Relaxed structures: Cmcm ZrSi2(010) on P63mc CdSe(11-20)

4 cells of ZrSi2(010) on 1 of CdSe(11-20), with [001] along [0001]; the film is strained by +1.8% and −3.8% in the plane and +0.8% along its normal. The learned potential PET-MAD placed the film on the substrate, for up to three pairs of terminations. DFT then relaxed up to 6 Å on each side of the interface, with the rest of the substrate held and the rest of the film rigid, and the same atoms of each slab alone.

The interface (22 Cd, 22 Se, 32 Si and 16 Zr atoms), relaxed in r2SCAN+rVV10:
92
Lattice="7.0487 0 0 0 7.4971 0 0 0 50.4" pbc="T T F"
Se 0.739 2.359 6.753
Se 4.264 5.131 6.753
Cd 3.142 2.926 7.449
Cd 6.669 4.565 7.448
Cd 7.027 1.241 8.995
Cd 3.5 6.252 8.994
Se 4.348 1.275 9.089
Se 0.823 6.218 9.088
Se 0.837 2.482 11.202
Se 4.361 5.013 11.203
Cd 3.493 2.511 11.269
Cd 7.017 4.984 11.27
Se 4.394 1.25 13.389
Cd 7.047 1.25 13.389
Se 0.87 6.248 13.389
Cd 3.523 6.248 13.389
Se 0.87 2.499 15.554
Cd 3.523 2.499 15.554
Se 4.394 4.998 15.554
Cd 7.047 4.998 15.554
Se 4.394 1.25 17.718
Cd 7.047 1.25 17.718
Se 0.87 6.248 17.718
Cd 3.523 6.248 17.718
Se 0.87 2.499 19.882
Cd 3.523 2.499 19.882
Se 4.394 4.998 19.882
Cd 7.047 4.998 19.882
Se 4.394 1.25 22.046
Cd 7.047 1.25 22.046
Se 0.87 6.248 22.046
Cd 3.523 6.248 22.046
Cd 3.483 2.583 24.122
Cd 7.007 4.912 24.12
Se 0.854 2.443 24.239
Se 4.379 5.052 24.238
Se 4.412 1.353 26.254
Se 0.888 6.14 26.252
Cd 0.003 1.109 26.381
Cd 3.528 6.384 26.381
Cd 4 2.419 28.639
Cd 0.476 5.072 28.635
Se 0.57 2.206 28.754
Se 4.094 5.281 28.752
Zr 2.229 1.885 31
Zr 5.931 1.888 30.971
Zr 2.406 5.587 30.97
Zr 5.753 5.59 31
Si 4.078 0.058 31.634
Si 0.553 7.417 31.632
Si 4.079 3.668 31.694
Si 0.555 3.808 31.697
Si 2.315 7.486 33.219
Si 5.841 7.488 33.219
Si 2.317 3.737 33.274
Si 5.84 3.739 33.274
Zr 0.553 1.86 34.087
Zr 4.08 1.861 34.098
Zr 0.555 5.614 34.099
Zr 4.077 5.617 34.087
Si 0.554 3.738 36.227
Si 4.079 3.738 36.227
Si 0.554 7.487 36.227
Si 4.079 7.487 36.227
Si 2.316 1.863 36.264
Si 5.841 1.863 36.264
Si 2.316 5.612 36.264
Si 5.841 5.612 36.264
Zr 2.316 3.738 38.397
Zr 5.84 3.738 38.397
Zr 2.316 7.486 38.397
Zr 5.84 7.486 38.397
Si 0.554 1.863 39.194
Si 4.078 1.863 39.194
Si 0.554 5.612 39.194
Si 4.078 5.612 39.194
Si 2.315 1.86 40.785
Si 5.84 1.86 40.785
Si 2.315 5.609 40.785
Si 5.84 5.609 40.785
Zr 0.554 3.733 41.508
Zr 4.078 3.733 41.508
Zr 0.554 7.482 41.508
Zr 4.078 7.482 41.508
Si 0.554 1.865 43.686
Si 4.079 1.865 43.686
Si 2.313 3.733 43.717
Si 5.837 3.733 43.717
Si 0.554 5.614 43.686
Si 4.079 5.614 43.686
Si 2.313 7.481 43.717
Si 5.837 7.481 43.717

The strained slab of Cmcm ZrSi2(010) alone (32 Si and 16 Zr atoms), relaxed in r2SCAN+rVV10:
48
Lattice="7.0487 0 0 0 7.4971 0 0 0 25.6" pbc="T T F"
Zr 2.319 1.865 6.501
Zr 5.843 1.865 6.5
Zr 2.319 5.613 6.501
Zr 5.843 5.613 6.5
Si 0.557 3.739 6.826
Si 4.081 3.739 6.828
Si 0.557 7.488 6.824
Si 4.081 7.488 6.825
Si 2.32 3.739 8.549
Si 5.845 3.739 8.549
Si 2.32 7.488 8.548
Si 5.844 7.488 8.548
Zr 0.558 1.865 9.455
Zr 4.083 1.865 9.454
Zr 0.558 5.614 9.455
Zr 4.083 5.614 9.454
Si 2.321 1.865 11.619
Si 5.845 1.865 11.619
Si 0.559 3.74 11.583
Si 4.083 3.74 11.583
Si 2.321 5.614 11.619
Si 5.845 5.614 11.619
Si 0.559 7.489 11.583
Si 4.083 7.489 11.583
Zr 2.321 3.74 13.752
Zr 5.845 3.74 13.752
Zr 2.321 7.488 13.752
Zr 5.845 7.488 13.752
Si 0.558 1.865 14.549
Si 4.082 1.865 14.549
Si 0.558 5.614 14.549
Si 4.082 5.614 14.549
Si 2.32 1.862 16.14
Si 5.844 1.862 16.14
Si 2.32 5.611 16.14
Si 5.844 5.611 16.14
Zr 0.558 3.735 16.863
Zr 4.083 3.735 16.863
Zr 0.558 7.484 16.863
Zr 4.083 7.484 16.863
Si 0.559 1.867 19.042
Si 4.083 1.867 19.042
Si 0.559 5.616 19.042
Si 4.083 5.616 19.042
Si 2.317 3.735 19.073
Si 5.841 3.735 19.073
Si 2.317 7.483 19.073
Si 5.841 7.483 19.073

The interface (22 Cd, 22 Se, 32 Si and 16 Zr atoms), relaxed in r2SCAN+rVV10:
92
Lattice="7.0487 0 0 0 7.4971 0 0 0 50.4" pbc="T T F"
Se 0.739 2.359 6.705
Se 4.264 5.131 6.705
Cd 3.142 2.926 7.401
Cd 6.669 4.565 7.4
Cd 7.027 1.241 8.946
Cd 3.5 6.252 8.946
Se 4.348 1.275 9.041
Se 0.823 6.218 9.04
Se 0.837 2.482 11.154
Cd 3.493 2.511 11.22
Se 4.361 5.013 11.155
Cd 7.017 4.984 11.221
Se 4.394 1.25 13.341
Cd 7.047 1.25 13.341
Se 0.87 6.248 13.341
Cd 3.523 6.248 13.341
Se 0.87 2.499 15.505
Cd 3.523 2.499 15.505
Se 4.394 4.998 15.505
Cd 7.047 4.998 15.505
Se 4.394 1.25 17.669
Cd 7.047 1.25 17.669
Se 0.87 6.248 17.669
Cd 3.523 6.248 17.669
Se 0.87 2.499 19.834
Cd 3.523 2.499 19.834
Se 4.394 4.998 19.834
Cd 7.047 4.998 19.834
Se 4.394 1.25 21.998
Cd 7.047 1.25 21.998
Se 0.87 6.248 21.998
Cd 3.523 6.248 21.998
Cd 3.461 2.505 24.134
Cd 0.015 4.971 24.144
Se 4.416 4.962 24.114
Se 0.834 2.466 24.177
Cd 3.575 6.259 26.234
Cd 7 1.179 26.343
Se 4.374 1.278 26.319
Se 0.911 6.236 26.275
Se 0.998 2.585 28.317
Se 4.232 5.033 28.496
Cd 7 5.181 28.503
Cd 3.578 1.573 28.785
Si 3.662 6.506 30.329
Si 0.119 2.784 30.559
Si 0.115 6.622 30.722
Si 3.64 2.861 31.157
Zr 1.874 0.944 31.378
Zr 5.406 0.934 31.407
Zr 1.857 4.723 31.432
Zr 5.415 4.73 31.38
Si 1.886 2.823 33.537
Si 5.427 2.824 33.526
Si 1.897 6.576 33.495
Si 5.411 6.57 33.508
Si 3.647 0.931 33.566
Si 0.125 0.959 33.567
Si 0.127 4.686 33.556
Si 3.654 4.725 33.582
Zr 0.131 2.826 35.718
Zr 3.655 2.826 35.718
Zr 0.131 6.575 35.718
Zr 3.655 6.575 35.718
Si 1.893 0.952 36.515
Si 5.417 0.952 36.515
Si 1.893 4.7 36.515
Si 5.417 4.7 36.515
Si 0.131 0.952 38.084
Si 3.655 0.952 38.084
Si 0.131 4.7 38.084
Si 3.655 4.7 38.084
Zr 1.893 2.826 38.882
Zr 5.417 2.826 38.882
Zr 1.893 6.575 38.882
Zr 5.417 6.575 38.882
Si 1.892 0.953 41.007
Si 5.417 0.953 41.007
Si 1.892 4.701 41.007
Si 5.417 4.701 41.007
Si 0.13 2.826 41.063
Si 3.655 2.826 41.063
Si 0.13 6.575 41.063
Si 3.655 6.575 41.063
Zr 0.129 0.95 43.147
Zr 3.653 0.95 43.147
Zr 0.129 4.698 43.147
Zr 3.653 4.698 43.147
Si 1.89 2.824 43.777
Si 5.415 2.824 43.777
Si 1.89 6.572 43.777
Si 5.415 6.572 43.777

The strained slab of Cmcm ZrSi2(010) alone (32 Si and 16 Zr atoms), relaxed in r2SCAN+rVV10:
48
Lattice="7.0487 0 0 0 7.4971 0 0 0 26.88" pbc="T T F"
Si 0.107 2.801 7.051
Si 3.631 2.801 7.051
Si 0.107 6.55 7.051
Si 3.631 6.55 7.051
Zr 1.869 0.927 7.563
Zr 5.393 0.927 7.563
Zr 1.869 4.675 7.563
Zr 5.393 4.675 7.563
Si 0.107 0.927 9.726
Si 3.631 0.927 9.726
Si 1.869 2.801 9.669
Si 5.393 2.801 9.669
Si 0.107 4.675 9.726
Si 3.631 4.675 9.726
Si 1.869 6.55 9.669
Si 5.393 6.55 9.669
Zr 0.107 2.801 11.857
Zr 3.631 2.801 11.857
Zr 0.107 6.55 11.857
Zr 3.631 6.55 11.857
Si 1.869 0.927 12.655
Si 5.393 0.927 12.655
Si 1.869 4.675 12.655
Si 5.393 4.675 12.655
Si 0.107 0.927 14.224
Si 3.631 0.927 14.224
Si 0.107 4.675 14.224
Si 3.631 4.675 14.224
Zr 1.869 2.801 15.022
Zr 5.394 2.801 15.022
Zr 1.869 6.55 15.022
Zr 5.394 6.55 15.022
Si 1.868 0.928 17.147
Si 5.393 0.928 17.147
Si 1.868 4.676 17.147
Si 5.393 4.676 17.147
Si 0.107 2.801 17.203
Si 3.631 2.801 17.203
Si 0.107 6.55 17.203
Si 3.631 6.55 17.203
Zr 0.105 0.925 19.287
Zr 3.629 0.925 19.287
Zr 0.105 4.673 19.287
Zr 3.629 4.673 19.287
Si 1.867 2.799 19.916
Si 5.391 2.799 19.916
Si 1.867 6.547 19.916
Si 5.391 6.547 19.916

The interface (22 Cd, 22 Se, 32 Si and 16 Zr atoms), relaxed in r2SCAN+rVV10:
92
Lattice="7.0487 0 0 0 7.4971 0 0 0 50.4" pbc="T T F"
Se 0.739 2.359 6.859
Se 4.264 5.131 6.859
Cd 3.142 2.926 7.556
Cd 6.669 4.565 7.554
Cd 7.027 1.241 9.101
Cd 3.5 6.252 9.1
Se 4.348 1.275 9.195
Se 0.823 6.218 9.194
Se 0.837 2.482 11.308
Se 4.361 5.013 11.309
Cd 3.493 2.511 11.375
Cd 7.017 4.984 11.376
Se 4.394 1.25 13.495
Cd 7.047 1.25 13.495
Se 0.87 6.248 13.495
Cd 3.523 6.248 13.495
Se 0.87 2.499 15.66
Cd 3.523 2.499 15.66
Se 4.394 4.998 15.66
Cd 7.047 4.998 15.66
Se 4.394 1.25 17.824
Cd 7.047 1.25 17.824
Se 0.87 6.248 17.824
Cd 3.523 6.248 17.824
Se 0.87 2.499 19.988
Cd 3.523 2.499 19.988
Se 4.394 4.998 19.988
Cd 7.047 4.998 19.988
Se 4.394 1.25 22.152
Cd 7.047 1.25 22.152
Se 0.87 6.248 22.152
Cd 3.523 6.248 22.152
Cd 3.485 2.598 24.225
Cd 7.008 4.904 24.226
Se 0.857 2.435 24.343
Se 4.38 5.068 24.347
Se 4.417 1.386 26.374
Se 0.891 6.123 26.371
Cd 7.007 1.055 26.453
Cd 3.481 6.454 26.453
Se 1.029 2.318 28.528
Se 4.549 5.2 28.537
Cd 3.767 2.576 28.622
Cd 0.242 4.94 28.623
Si 0.845 1.828 30.891
Si 4.373 5.715 30.891
Si 4.413 1.877 31.01
Si 0.891 5.659 31.003
Si 2.632 0 31.099
Si 6.157 0.035 31.097
Si 2.612 3.769 31.246
Si 6.143 3.754 31.245
Zr 2.647 1.879 33.263
Zr 6.146 1.882 33.284
Zr 2.623 5.644 33.279
Zr 6.171 5.647 33.26
Si 0.873 0.031 34.039
Si 0.873 3.748 34.032
Si 4.397 3.779 34.033
Si 4.397 7.494 34.04
Si 2.634 0.015 35.616
Si 6.159 0.015 35.616
Si 2.634 3.763 35.616
Si 6.159 3.763 35.616
Zr 0.872 1.889 36.414
Zr 4.397 1.889 36.414
Zr 0.872 5.638 36.414
Zr 4.397 5.638 36.414
Si 0.873 0.015 38.547
Si 4.397 0.015 38.547
Si 0.873 3.764 38.547
Si 4.397 3.764 38.547
Si 2.635 1.889 38.584
Si 6.159 1.889 38.584
Si 2.635 5.638 38.584
Si 6.159 5.638 38.584
Zr 2.633 0.012 40.688
Zr 6.157 0.012 40.688
Zr 2.633 3.761 40.688
Zr 6.157 3.761 40.688
Si 0.87 1.887 41.605
Si 4.395 1.887 41.605
Si 0.87 5.636 41.605
Si 4.395 5.636 41.605
Si 2.633 1.886 43.324
Si 6.157 1.886 43.324
Si 2.633 5.634 43.324
Si 6.157 5.634 43.324
Zr 0.869 0.014 43.638
Zr 4.393 0.014 43.638
Zr 0.869 3.763 43.638
Zr 4.393 3.763 43.638

The strained slab of Cmcm ZrSi2(010) alone (32 Si and 16 Zr atoms), relaxed in r2SCAN+rVV10:
48
Lattice="7.0487 0 0 0 7.4971 0 0 0 25.6" pbc="T T F"
Si 0.872 1.895 6.46
Si 4.396 1.895 6.46
Si 0.872 5.643 6.46
Si 4.396 5.643 6.46
Si 2.634 0.021 6.566
Si 6.158 0.021 6.566
Si 2.634 3.77 6.566
Si 6.158 3.77 6.566
Zr 2.634 1.895 8.801
Zr 6.159 1.895 8.801
Zr 2.634 5.643 8.801
Zr 6.159 5.643 8.801
Si 0.872 0.02 9.441
Si 4.396 0.02 9.441
Si 0.872 3.769 9.441
Si 4.396 3.769 9.441
Si 2.636 0.02 11.051
Si 6.16 0.02 11.051
Si 2.636 3.769 11.051
Si 6.16 3.769 11.051
Zr 0.874 1.895 11.849
Zr 4.398 1.895 11.849
Zr 0.874 5.643 11.849
Zr 4.398 5.643 11.849
Si 0.874 0.021 13.983
Si 4.399 0.021 13.983
Si 2.636 1.895 14.019
Si 6.161 1.895 14.019
Si 0.874 3.769 13.983
Si 4.399 3.769 13.983
Si 2.636 5.643 14.019
Si 6.161 5.643 14.019
Zr 2.635 0.018 16.124
Zr 6.159 0.018 16.124
Zr 2.635 3.766 16.124
Zr 6.159 3.766 16.124
Si 0.872 1.893 17.041
Si 4.396 1.893 17.041
Si 0.872 5.641 17.041
Si 4.396 5.641 17.041
Si 2.635 1.891 18.76
Si 6.159 1.891 18.76
Si 2.635 5.64 18.76
Si 6.159 5.64 18.76
Zr 0.871 0.019 19.074
Zr 4.395 0.019 19.074
Zr 0.871 3.768 19.074
Zr 4.395 3.768 19.074
